Relaxed structures: P3121 GeO2(10-10) on F-43m ZnS(110)

3 cells of GeO2(10-10) on 4 of ZnS(110), with [0001] along [001]; the film is strained by +2.8% and −5.0% in the plane and +1.7% along its normal. The learned potential PET-MAD placed the film on the substrate, for up to three pairs of terminations. DFT then relaxed up to 6 Å on each side of the interface, with the rest of the substrate held and the rest of the film rigid, and the same atoms of each slab alone.

The interface (45 Ge, 90 O, 40 S and 40 Zn atoms), relaxed in r2SCAN+rVV10:
215
Lattice="0 5.3705 0 -15.19 0 0 0 0 53.76" pbc="T T F"
S -11.394 4.121 7.062
S -7.597 4.121 7.062
S -3.799 4.121 7.062
S -0.002 4.121 7.062
Zn -13.294 3.067 7.628
Zn -9.497 3.067 7.628
Zn -5.699 3.067 7.628
Zn -1.902 3.067 7.628
Zn -15.188 5.366 9.002
Zn -11.391 5.366 9.002
Zn -7.593 5.366 9.002
Zn -3.796 5.366 9.002
S -13.29 1.343 9.104
S -9.493 1.343 9.104
S -5.695 1.343 9.104
S -1.898 1.343 9.104
Zn -13.29 2.696 11.01
Zn -9.493 2.696 11.01
Zn -5.695 2.696 11.01
Zn -1.898 2.696 11.01
S -11.391 4.047 10.961
S -7.594 4.047 10.961
S -3.796 4.047 10.961
S 0.001 4.047 10.961
Zn -11.393 0 12.881
Zn -7.595 0 12.881
Zn -3.798 0 12.881
Zn 0 0 12.881
S -13.291 1.343 12.881
S -9.494 1.343 12.881
S -5.696 1.343 12.881
S -1.899 1.343 12.881
Zn -13.291 2.685 14.78
Zn -9.494 2.685 14.78
Zn -5.696 2.685 14.78
Zn -1.899 2.685 14.78
S -11.393 4.028 14.78
S -7.595 4.028 14.78
S -3.798 4.028 14.78
S 0 4.028 14.78
Zn -11.393 0 16.678
Zn -7.595 0 16.678
Zn -3.798 0 16.678
Zn 0 0 16.678
S -13.291 1.343 16.678
S -9.494 1.343 16.678
S -5.696 1.343 16.678
S -1.899 1.343 16.678
Zn -13.291 2.685 18.577
Zn -9.494 2.685 18.577
Zn -5.696 2.685 18.577
Zn -1.899 2.685 18.577
S -11.393 4.028 18.577
S -7.595 4.028 18.577
S -3.798 4.028 18.577
S 0 4.028 18.577
Zn -0.017 0.03 20.412
S -13.266 1.325 20.438
S -1.925 1.304 20.402
Zn -11.331 0.013 20.486
S -9.461 1.38 20.535
S -5.731 1.353 20.527
Zn -3.852 5.367 20.47
Zn -7.585 5.317 20.552
Zn -13.2 2.84 22.17
S -0.03 3.956 22.237
Zn -1.99 2.587 22.32
S -3.822 3.968 22.293
Zn -5.694 2.632 22.51
Zn -9.481 2.739 22.452
S -11.356 4.143 22.462
S -7.566 4.053 22.531
Zn -0.186 0.248 23.701
S -13.468 1.463 24.028
S -1.952 1.364 24.219
Zn -3.595 5.102 24.31
S -5.548 1.207 24.444
S -9.678 1.28 24.364
Zn -11.719 5.323 24.587
Zn -7.631 5.239 24.683
O -3.674 3.753 25.623
O -7.854 3.704 25.75
O -12.238 3.943 25.763
Ge -13.288 2.63 25.988
Ge -4.382 2.291 26.113
Ge -8.838 2.39 26.148
O -7.86 0.978 26.627
O -12.512 1.177 26.604
O -3.235 1.063 26.676
O -14.764 2.942 26.901
O -5.369 2.639 27.533
O -9.944 2.669 27.48
O -0.753 0.023 27.691
O -5.611 0.044 27.975
O -10.595 5.356 28.04
Ge -2.433 0.409 28.061
Ge -12.251 0.483 28.171
Ge -7.274 0.47 28.192
Ge -14.954 4.062 28.265
Ge -9.735 3.97 28.635
Ge -4.855 3.958 28.557
O -3.144 4.277 28.605
O -13.329 4.581 28.652
O -8.07 4.418 28.809
O -12.487 1.798 29.289
O -2.543 1.569 29.362
O -7.529 1.739 29.351
O -0.392 3.414 29.754
O -10.346 3.521 30.193
O -5.354 3.551 30.171
Ge -1.368 2.159 30.495
Ge -11.407 2.199 30.583
Ge -6.371 2.197 30.567
O -10.397 0.827 30.928
O -5.324 0.852 30.926
O -0.256 0.874 30.923
O -12.385 2.652 31.928
O -7.322 2.652 31.928
O -2.258 2.652 31.928
O -13.142 5.335 32.223
O -8.079 5.335 32.223
O -3.016 5.335 32.223
Ge -14.79 0.449 32.48
Ge -9.726 0.449 32.48
Ge -4.663 0.449 32.48
Ge -12.259 4.037 32.984
Ge -7.196 4.037 32.984
Ge -2.132 4.037 32.984
O -10.611 4.521 33.239
O -5.548 4.521 33.239
O -0.484 4.521 33.239
O -14.915 1.832 33.538
O -9.851 1.832 33.538
O -4.788 1.832 33.538
O -12.903 3.611 34.542
O -7.84 3.611 34.542
O -2.777 3.611 34.542
Ge -13.926 2.245 34.903
Ge -8.862 2.245 34.903
Ge -3.799 2.245 34.903
O -12.894 0.885 35.26
O -7.831 0.885 35.26
O -2.767 0.885 35.26
O -14.916 2.652 36.269
O -9.853 2.652 36.269
O -4.79 2.652 36.269
O -10.611 5.335 36.564
O -5.547 5.335 36.564
O -0.484 5.335 36.564
Ge -12.258 0.449 36.821
Ge -7.195 0.449 36.821
Ge -2.131 0.449 36.821
Ge -14.791 4.037 37.325
Ge -9.727 4.037 37.325
Ge -4.664 4.037 37.325
O -13.143 4.521 37.58
O -8.079 4.521 37.58
O -3.016 4.521 37.58
O -12.383 1.832 37.879
O -7.32 1.832 37.879
O -2.256 1.832 37.879
O -10.372 3.611 38.883
O -5.308 3.611 38.883
O -0.245 3.611 38.883
Ge -11.394 2.245 39.244
Ge -6.331 2.245 39.244
Ge -1.267 2.245 39.244
O -10.362 0.885 39.602
O -5.299 0.885 39.602
O -0.236 0.885 39.602
O -12.385 2.652 40.61
O -7.322 2.652 40.61
O -2.258 2.652 40.61
O -13.142 5.335 40.905
O -8.079 5.335 40.905
O -3.016 5.335 40.905
Ge -14.79 0.449 41.162
Ge -9.726 0.449 41.162
Ge -4.663 0.449 41.162
Ge -12.259 4.015 41.671
Ge -7.196 4.015 41.671
Ge -2.133 4.015 41.671
O -10.627 4.557 41.954
O -5.564 4.557 41.954
O -0.5 4.557 41.954
O -14.978 1.884 42.159
O -9.915 1.884 42.159
O -4.851 1.884 42.159
O -12.812 3.433 43.212
O -7.749 3.433 43.212
O -2.686 3.433 43.212
Ge -14.158 2.394 43.614
Ge -9.094 2.394 43.614
Ge -4.031 2.394 43.614
O -13.74 0.792 44.332
O -8.677 0.792 44.332
O -3.613 0.792 44.332
O -15.161 3.375 44.64
O -10.097 3.375 44.64
O -5.034 3.375 44.64
Ge -14.79 4.916 45.335
Ge -9.727 4.916 45.335
Ge -4.663 4.916 45.335
O -11.218 0.37 45.353
O -6.154 0.37 45.353
O -1.091 0.37 45.353
Ge -12.656 1.109 45.975
Ge -7.593 1.109 45.975
Ge -2.529 1.109 45.975
O -12.753 2.737 46.185
O -7.689 2.737 46.185
O -2.626 2.737 46.185
O -13.736 5.242 46.685
O -8.672 5.242 46.685
O -3.609 5.242 46.685

The strained slab of P3121 GeO2(10-10) alone (45 Ge and 90 O atoms), relaxed in r2SCAN+rVV10:
135
Lattice="0 5.3705 0 -15.19 0 0 0 0 35.84" pbc="T T F"
O -4.354 2.843 6.963
O -10.309 1.774 7.114
O -13.945 3.464 7.162
Ge -4.019 2.165 8.391
Ge -13.903 2.421 8.397
Ge -9.557 1.626 8.538
O -2.785 0.998 8.791
O -12.867 1.078 8.775
O -7.99 0.912 8.862
O -14.974 2.554 9.811
O -4.806 2.543 9.923
O -10.01 2.533 9.986
O -10.661 5.331 9.99
O -5.663 5.278 10.046
O -0.566 5.31 10.1
Ge -12.334 0.477 10.31
Ge -7.285 0.452 10.379
Ge -2.19 0.506 10.354
Ge -14.873 3.989 10.802
Ge -9.815 4.016 10.841
Ge -4.742 4.024 10.843
O -13.173 4.409 10.819
O -3.088 4.527 10.999
O -8.162 4.475 11.072
O -7.379 1.775 11.505
O -2.301 1.823 11.488
O -12.497 1.678 11.557
O -5.368 3.638 12.421
O -0.23 3.594 12.409
O -10.549 3.698 12.389
Ge -11.412 2.231 12.797
Ge -6.33 2.233 12.807
Ge -1.256 2.235 12.81
O -5.258 0.906 13.163
O -0.224 0.878 13.169
O -10.286 0.95 13.159
O -12.376 2.647 14.174
O -7.313 2.647 14.174
O -2.249 2.647 14.174
O -13.134 5.33 14.469
O -8.07 5.33 14.469
O -3.007 5.33 14.469
Ge -14.781 0.444 14.726
Ge -9.718 0.444 14.726
Ge -4.654 0.444 14.726
Ge -12.25 4.032 15.23
Ge -7.187 4.032 15.23
Ge -2.124 4.032 15.23
O -10.602 4.516 15.485
O -5.539 4.516 15.485
O -0.476 4.516 15.485
O -14.906 1.827 15.784
O -9.843 1.827 15.784
O -4.78 1.827 15.784
O -12.895 3.606 16.788
O -7.831 3.606 16.788
O -2.768 3.606 16.788
Ge -13.917 2.24 17.149
Ge -8.854 2.24 17.149
Ge -3.791 2.24 17.149
O -12.885 0.88 17.507
O -7.822 0.88 17.507
O -2.759 0.88 17.507
O -14.908 2.647 18.515
O -9.845 2.647 18.515
O -4.781 2.647 18.515
O -10.602 5.33 18.81
O -5.539 5.33 18.81
O -0.475 5.33 18.81
Ge -12.249 0.444 19.067
Ge -7.186 0.444 19.067
Ge -2.123 0.444 19.067
Ge -14.782 4.032 19.571
Ge -9.719 4.032 19.571
Ge -4.655 4.032 19.571
O -13.134 4.516 19.826
O -8.071 4.516 19.826
O -3.007 4.516 19.826
O -12.374 1.827 20.126
O -7.311 1.827 20.126
O -2.248 1.827 20.126
O -10.363 3.606 21.13
O -5.3 3.606 21.13
O -0.236 3.606 21.13
Ge -11.386 2.24 21.49
Ge -6.322 2.24 21.49
Ge -1.259 2.24 21.49
O -10.354 0.88 21.848
O -5.29 0.88 21.848
O -0.227 0.88 21.848
O -12.376 2.647 22.857
O -7.313 2.647 22.857
O -2.249 2.647 22.857
O -13.134 5.33 23.152
O -8.07 5.33 23.152
O -3.007 5.33 23.152
Ge -14.781 0.444 23.409
Ge -9.718 0.444 23.409
Ge -4.654 0.444 23.409
Ge -12.251 4.01 23.917
Ge -7.188 4.01 23.917
Ge -2.124 4.01 23.917
O -10.618 4.552 24.2
O -5.555 4.552 24.2
O -0.492 4.552 24.2
O -14.969 1.879 24.405
O -9.906 1.879 24.405
O -4.843 1.879 24.405
O -12.804 3.428 25.459
O -7.74 3.428 25.459
O -2.677 3.428 25.459
Ge -14.149 2.389 25.86
Ge -9.086 2.389 25.86
Ge -4.022 2.389 25.86
O -13.731 0.787 26.578
O -8.668 0.787 26.578
O -3.605 0.787 26.578
O -15.152 3.37 26.886
O -10.089 3.37 26.886
O -5.025 3.37 26.886
O -11.209 0.365 27.6
O -6.146 0.365 27.6
O -1.083 0.365 27.6
Ge -14.781 4.911 27.581
Ge -9.718 4.911 27.581
Ge -4.655 4.911 27.581
Ge -12.647 1.104 28.222
Ge -7.584 1.104 28.222
Ge -2.521 1.104 28.222
O -12.744 2.732 28.431
O -7.681 2.732 28.431
O -2.617 2.732 28.431
O -13.727 5.237 28.931
O -8.664 5.237 28.931
O -3.6 5.237 28.931

The interface (45 Ge, 90 O, 40 S and 40 Zn atoms), relaxed in r2SCAN+rVV10:
215
Lattice="0 5.3705 0 -15.19 0 0 0 0 53.76" pbc="T T F"
S -11.394 4.121 6.591
S -7.597 4.121 6.591
S -3.799 4.121 6.591
S -0.002 4.121 6.591
Zn -13.294 3.067 7.156
Zn -9.497 3.067 7.156
Zn -5.699 3.067 7.156
Zn -1.902 3.067 7.156
Zn -15.188 5.366 8.531
Zn -11.391 5.366 8.531
Zn -7.593 5.366 8.531
Zn -3.796 5.366 8.531
S -13.29 1.343 8.633
S -9.493 1.343 8.633
S -5.695 1.343 8.633
S -1.898 1.343 8.633
Zn -13.29 2.696 10.539
Zn -9.493 2.696 10.539
Zn -5.695 2.696 10.539
Zn -1.898 2.696 10.539
S -11.391 4.047 10.49
S -7.594 4.047 10.49
S -3.796 4.047 10.49
S 0.001 4.047 10.49
Zn -11.393 0 12.41
Zn -7.595 0 12.41
Zn -3.798 0 12.41
Zn 0 0 12.41
S -13.291 1.343 12.41
S -9.494 1.343 12.41
S -5.696 1.343 12.41
S -1.899 1.343 12.41
Zn -13.291 2.685 14.308
Zn -9.494 2.685 14.308
Zn -5.696 2.685 14.308
Zn -1.899 2.685 14.308
S -11.393 4.028 14.308
S -7.595 4.028 14.308
S -3.798 4.028 14.308
S 0 4.028 14.308
Zn -11.393 0 16.207
Zn -7.595 0 16.207
Zn -3.798 0 16.207
Zn 0 0 16.207
S -13.291 1.343 16.207
S -9.494 1.343 16.207
S -5.696 1.343 16.207
S -1.899 1.343 16.207
Zn -13.291 2.685 18.106
Zn -9.494 2.685 18.106
Zn -5.696 2.685 18.106
Zn -1.899 2.685 18.106
S -11.393 4.028 18.106
S -7.595 4.028 18.106
S -3.798 4.028 18.106
S 0 4.028 18.106
S -5.711 1.255 19.855
Zn -7.664 0.014 19.969
Zn -3.748 0.041 19.951
S -1.864 1.364 20.039
Zn -15.187 5.346 20.044
Zn -11.381 5.357 20.038
S -13.29 1.356 20.067
S -9.519 1.378 20.069
Zn -5.7 2.714 21.586
S -7.596 4.026 21.819
S -3.808 4.021 21.772
Zn -13.265 2.82 21.939
Zn -2.011 2.629 22.002
S -11.294 4.021 21.973
S -0.09 3.988 21.99
Zn -9.406 2.635 22.053
S -5.658 1.686 23.522
Zn -7.152 0.007 23.625
Zn -4.345 5.251 23.62
Zn -0.123 0.107 23.732
S -13.294 1.305 23.689
S -2.291 1.094 23.84
Zn -11.301 5.351 23.889
S -9.205 1.101 24.021
O -5.788 4.532 24.81
O -11.935 4.514 25.425
O -14.931 0.062 25.636
O -1.363 3.242 25.647
Ge -2.631 2.065 25.88
Ge -13.383 1.249 26.049
Ge -8.53 1.865 26.097
O -6.82 2.174 26.133
O -11.633 1.744 26.187
Ge -5.707 3.515 26.205
O -4.041 2.974 26.323
O -9.416 3.332 26.314
Ge -11.193 3.413 26.521
O -13.983 2.827 26.627
Ge -0.066 3.976 26.609
O -2.646 0.669 26.948
O -8.525 0.597 27.305
O -13.477 0.336 27.556
O -6.069 4.376 27.688
O -11.314 3.998 28.173
O -0.772 4.259 28.174
Ge -7.146 0.212 28.354
Ge -1.894 0.196 28.47
Ge -12.127 0.11 28.609
O -6.072 1.522 28.832
O -10.997 1.406 28.857
O -0.971 1.602 28.878
O -7.963 5.041 29.796
O -2.951 5.038 29.751
O -8.743 2.397 30.149
O -3.706 2.406 30.144
O -13.815 2.458 30.079
O -13 5.216 30.088
Ge -10.393 1.916 30.404
Ge -5.362 1.904 30.38
Ge -0.243 1.932 30.416
Ge -12.922 3.7 30.903
Ge -7.859 3.7 30.903
Ge -2.796 3.7 30.903
O -11.274 3.217 31.158
O -6.211 3.217 31.158
O -1.148 3.217 31.158
O -10.515 0.535 31.458
O -5.452 0.535 31.458
O -0.388 0.535 31.458
O -13.567 4.127 32.462
O -8.503 4.127 32.462
O -3.44 4.127 32.462
Ge -14.589 0.123 32.823
Ge -9.526 0.123 32.823
Ge -4.463 0.123 32.823
O -13.557 1.483 33.18
O -8.494 1.483 33.18
O -3.431 1.483 33.18
O -10.517 5.085 34.189
O -5.453 5.085 34.189
O -0.39 5.085 34.189
O -11.274 2.403 34.484
O -6.211 2.403 34.484
O -1.147 2.403 34.484
Ge -12.921 1.919 34.741
Ge -7.858 1.919 34.741
Ge -2.795 1.919 34.741
Ge -10.391 3.7 35.245
Ge -5.327 3.7 35.245
Ge -0.264 3.7 35.245
O -13.806 3.217 35.5
O -8.743 3.217 35.5
O -3.679 3.217 35.5
O -13.046 0.535 35.799
O -7.983 0.535 35.799
O -2.92 0.535 35.799
O -11.035 4.127 36.803
O -5.972 4.127 36.803
O -0.908 4.127 36.803
Ge -12.057 0.123 37.164
Ge -6.994 0.123 37.164
Ge -1.931 0.123 37.164
O -11.026 1.483 37.522
O -5.962 1.483 37.522
O -0.899 1.483 37.522
O -13.048 5.085 38.53
O -7.985 5.085 38.53
O -2.922 5.085 38.53
O -13.806 2.403 38.825
O -8.742 2.403 38.825
O -3.679 2.403 38.825
Ge -10.39 1.919 39.082
Ge -5.326 1.919 39.082
Ge -0.263 1.919 39.082
Ge -12.922 3.7 39.586
Ge -7.859 3.7 39.586
Ge -2.796 3.7 39.586
O -11.274 3.217 39.841
O -6.211 3.217 39.841
O -1.148 3.217 39.841
O -10.515 0.535 40.14
O -5.452 0.535 40.14
O -0.388 0.535 40.14
O -13.559 4.131 41.147
O -8.496 4.131 41.147
O -3.433 4.131 41.147
Ge -14.616 0.096 41.512
Ge -9.553 0.096 41.512
Ge -4.489 0.096 41.512
O -13.615 1.464 41.945
O -8.552 1.464 41.945
O -3.489 1.464 41.945
O -10.636 5.023 42.797
O -5.572 5.023 42.797
O -0.509 5.023 42.797
O -11.344 2.346 43.446
O -6.28 2.346 43.446
O -1.217 2.346 43.446
Ge -13.034 1.921 43.516
Ge -7.971 1.921 43.516
Ge -2.907 1.921 43.516
Ge -10.478 3.76 43.988
Ge -5.415 3.76 43.988
Ge -0.351 3.76 43.988
O -13.893 3.261 44.207
O -8.83 3.261 44.207
O -3.766 3.261 44.207
O -13.132 0.533 44.586
O -8.068 0.533 44.586
O -3.005 0.533 44.586
O -11.021 4.338 45.539
O -5.957 4.338 45.539
O -0.894 4.338 45.539
Ge -11.977 0.367 45.903
Ge -6.913 0.367 45.903
Ge -1.85 0.367 45.903
O -11.799 1.376 47.156
O -6.736 1.376 47.156
O -1.673 1.376 47.156

The strained slab of P3121 GeO2(10-10) alone (45 Ge and 90 O atoms), relaxed in r2SCAN+rVV10:
135
Lattice="0 5.3705 0 -15.19 0 0 0 0 35.84" pbc="T T F"
O -11.982 3.189 6.967
O -7.307 4.891 7.149
O -9.934 0.091 7.194
O -0.446 0.469 7.222
O -1.827 3.07 7.15
O -6.802 2.008 7.524
Ge -10.423 3.85 7.534
O -9.274 2.614 7.639
Ge -8.315 0.984 7.684
O -4.626 3.728 7.79
Ge -0.686 4.311 7.753
Ge -6.423 3.643 7.994
Ge -3.129 3.061 8.316
Ge -12.934 2.915 8.427
O -14.518 3.531 8.64
O -13.019 1.239 8.933
O -3.341 1.543 9.176
O -11.682 4.082 9.285
O -2.075 4.344 9.26
O -8.497 0.742 9.41
O -6.535 4.009 9.74
Ge -12.199 0.248 10.113
Ge -2.383 0.486 10.188
Ge -7.169 0.161 10.325
O -5.899 1.341 10.576
O -10.955 1.354 10.592
O -0.915 1.364 10.57
O -13.102 5.046 11.499
O -3.047 5.153 11.649
O -8.782 2.482 11.798
O -7.958 5.225 11.844
O -13.83 2.404 11.857
O -3.697 2.421 11.855
Ge -10.378 1.898 12.134
Ge -5.353 1.899 12.121
Ge -0.289 1.89 12.11
Ge -12.931 3.696 12.633
Ge -7.868 3.696 12.633
Ge -2.805 3.696 12.633
O -11.284 3.213 12.887
O -6.22 3.213 12.887
O -1.157 3.213 12.887
O -10.524 0.531 13.187
O -5.461 0.531 13.187
O -0.397 0.531 13.187
O -13.576 4.122 14.191
O -8.513 4.122 14.191
O -3.449 4.122 14.191
Ge -14.598 0.118 14.552
Ge -9.535 0.118 14.552
Ge -4.472 0.118 14.552
O -13.567 1.478 14.909
O -8.503 1.478 14.909
O -3.44 1.478 14.909
O -10.526 5.081 15.918
O -5.462 5.081 15.918
O -0.399 5.081 15.918
O -11.283 2.399 16.213
O -6.22 2.399 16.213
O -1.157 2.399 16.213
Ge -12.931 1.914 16.47
Ge -7.867 1.914 16.47
Ge -2.804 1.914 16.47
Ge -10.4 3.696 16.974
Ge -5.337 3.696 16.974
Ge -0.273 3.696 16.974
O -13.815 3.213 17.229
O -8.752 3.213 17.229
O -3.689 3.213 17.229
O -13.056 0.531 17.528
O -7.992 0.531 17.528
O -2.929 0.531 17.528
O -11.044 4.122 18.532
O -5.981 4.122 18.532
O -0.918 4.122 18.532
Ge -12.067 0.118 18.893
Ge -7.003 0.118 18.893
Ge -1.94 0.118 18.893
O -11.035 1.478 19.251
O -5.971 1.478 19.251
O -0.908 1.478 19.251
O -13.057 5.081 20.259
O -7.994 5.081 20.259
O -2.931 5.081 20.259
O -13.815 2.399 20.554
O -8.752 2.399 20.554
O -3.688 2.399 20.554
Ge -10.399 1.914 20.811
Ge -5.336 1.914 20.811
Ge -0.272 1.914 20.811
Ge -12.931 3.696 21.315
Ge -7.868 3.696 21.315
Ge -2.805 3.696 21.315
O -11.284 3.213 21.57
O -6.22 3.213 21.57
O -1.157 3.213 21.57
O -10.524 0.531 21.869
O -5.461 0.531 21.869
O -0.397 0.531 21.869
O -13.569 4.127 22.876
O -8.505 4.127 22.876
O -3.442 4.127 22.876
Ge -14.625 0.092 23.242
Ge -9.562 0.092 23.242
Ge -4.498 0.092 23.242
O -13.625 1.46 23.674
O -8.561 1.46 23.674
O -3.498 1.46 23.674
O -10.645 5.019 24.526
O -5.582 5.019 24.526
O -0.518 5.019 24.526
Ge -13.043 1.916 25.245
Ge -7.98 1.916 25.245
Ge -2.917 1.916 25.245
O -11.353 2.341 25.175
O -6.289 2.341 25.175
O -1.226 2.341 25.175
Ge -10.487 3.756 25.717
Ge -5.424 3.756 25.717
Ge -0.361 3.756 25.717
O -13.902 3.257 25.936
O -8.839 3.257 25.936
O -3.776 3.257 25.936
O -13.141 0.528 26.315
O -8.077 0.528 26.315
O -3.014 0.528 26.315
O -11.03 4.333 27.268
O -5.967 4.333 27.268
O -0.903 4.333 27.268
Ge -11.986 0.363 27.632
Ge -6.922 0.363 27.632
Ge -1.859 0.363 27.632
O -11.809 1.371 28.885
O -6.745 1.371 28.885
O -1.682 1.371 28.885
